Relaxed point defects in ScPd2Cd (Fm-3m)

Each is one defect in a periodic cell, named by the atoms that it adds and removes. Nearby atoms may have rearranged, and its site needn't be the most stable one. Unless it was free, the lattice is the bulk crystal's, which may come from another functional.

One Pd vacancy (Cd16Pd31Sc16), relaxed in r2SCAN:
63
Lattice="-6.5085 6.5085 -6.5085 6.5085 6.5085 -6.5085 6.5085 -6.5085 -6.5085" pbc="T T T"
Pd 4.9 4.9 -17.89
Sc 6.502 3.252 -16.265
Sc 3.252 6.502 -16.265
Pd 4.863 1.619 -14.625
Pd 1.619 4.863 -14.625
Pd 4.867 4.867 -14.63
Sc 0.021 0.021 -12.996
Cd 3.214 0.04 -12.977
Cd 0.04 3.214 -12.977
Sc 3.233 3.233 -12.996
Cd 6.518 3.26 -13.022
Cd 3.26 6.518 -13.022
Sc 6.502 6.502 -13.015
Pd 4.863 -1.608 -11.398
Pd 4.919 1.627 -11.39
Pd 8.136 1.627 -11.39
Pd 11.352 1.627 -11.39
Pd -1.608 4.863 -11.398
Pd 1.627 4.919 -11.39
Pd 4.863 4.863 -11.382
Pd 1.627 8.136 -11.39
Pd 1.627 11.352 -11.39
Sc 6.502 -3.248 -9.765
Cd 0.04 0.04 -9.803
Sc 3.233 0.021 -9.784
Cd 6.518 -0.005 -9.757
Sc 0.021 3.233 -9.784
Cd 3.214 3.214 -9.803
Sc 6.511 3.26 -9.757
Cd 9.754 3.26 -9.757
Sc -3.248 6.502 -9.765
Cd -0.005 6.518 -9.757
Sc 3.26 6.511 -9.757
Cd 6.503 6.503 -9.772
Cd 3.26 9.754 -9.757
Pd 1.619 -1.608 -8.154
Pd -1.608 1.619 -8.154
Pd 4.863 1.635 -8.154
Pd 1.635 4.863 -8.154
Pd 4.9 -4.873 -8.117
Pd 4.867 -1.613 -8.15
Pd 1.627 1.627 -8.098
Pd 8.136 1.627 -8.136
Pd -4.873 4.9 -8.117
Pd -1.613 4.867 -8.15
Pd 4.895 4.895 -8.122
Pd 1.627 8.136 -8.136
Sc 3.252 -3.248 -6.515
Cd 3.26 -0.005 -6.499
Sc 6.502 0.002 -6.515
Cd 6.503 3.245 -6.514
Sc -3.248 3.252 -6.515
Cd -0.005 3.26 -6.499
Sc 3.26 3.26 -6.506
Sc 0.002 6.502 -6.515
Cd 3.245 6.503 -6.514
Pd 1.627 -1.627 -4.881
Pd -1.627 1.627 -4.881
Pd 1.627 1.627 -4.881
Pd 4.881 1.627 -4.881
Pd 1.627 4.881 -4.881
Cd 3.26 3.26 -3.263
Pd 1.627 1.627 -1.665
